Relaxed structures: P4/nmm LaOCl(001) on P4/nmm ThOS(001)

1 cell of LaOCl(001) on 1 of ThOS(001), with [010] along [100]; the film is strained by −3.2% and −3.2% in the plane and +4.0% along its normal. The learned potential PET-MAD placed the film on the substrate, for up to three pairs of terminations. DFT then relaxed up to 6 Å on each side of the interface, with the rest of the substrate held and the rest of the film rigid, and the same atoms of each slab alone.

The interface (6 Cl, 6 La, 14 O, 8 S and 8 Th atoms), relaxed in r2SCAN+rVV10:
42
Lattice="3.9669 0 0 0 3.9669 0 0 0 60.48" pbc="T T F"
S 1.977 0.003 6.861
Th 3.966 1.981 7.99
O 0.002 0 9.32
O 1.986 1.984 9.322
Th 1.984 0.002 10.662
S 0 1.983 11.748
S 1.983 0 13.625
Th 0 1.983 14.712
O 0 0 16.063
O 1.983 1.983 16.063
Th 1.983 0 17.414
S 0 1.983 18.501
S 1.983 0 20.378
Th 0 1.983 21.465
O 0 0 22.816
O 1.983 1.983 22.816
Th 1.983 0 24.167
S 0 1.983 25.254
S 1.983 0 27.131
Th 0 1.983 28.217
O 1.983 1.983 29.563
O 0 3.966 29.563
Th 1.983 0 30.91
S 3.966 1.983 32.023
Cl 1.982 3.966 33.935
La 3.965 1.982 35.266
O 1.982 1.982 36.538
O 3.965 3.965 36.538
La 1.982 3.965 37.81
Cl 3.965 1.982 39.185
Cl 1.982 3.966 41.055
La 3.964 1.982 42.428
O 1.981 1.983 43.699
O 3.965 3.966 43.702
La 1.981 3.966 44.973
Cl 3.965 1.982 46.347
Cl 1.982 3.966 48.217
La 0 1.983 49.606
O 0.004 0 50.876
O 1.987 1.984 50.873
La 1.984 3.966 52.146
Cl 0 1.984 53.606

The strained slab of P4/nmm LaOCl(001) alone (6 Cl, 6 La and 6 O atoms), relaxed in r2SCAN+rVV10:
18
Lattice="3.9669 0 0 0 3.9669 0 0 0 33.6" pbc="T T F"
Cl 1.975 3.962 6.893
La 3.959 1.977 8.355
O 1.977 1.978 9.625
O 3.961 3.961 9.627
La 1.976 3.961 10.896
Cl 3.958 1.977 12.286
Cl 1.975 3.961 14.156
La 3.958 1.978 15.529
O 1.974 1.978 16.8
O 3.958 3.961 16.803
La 1.974 3.961 18.074
Cl 3.958 1.977 19.448
Cl 1.975 3.961 21.318
La 3.96 1.979 22.707
O 1.98 1.979 23.974
O 3.963 3.962 23.977
La 1.977 3.961 25.248
Cl 3.96 1.979 26.707
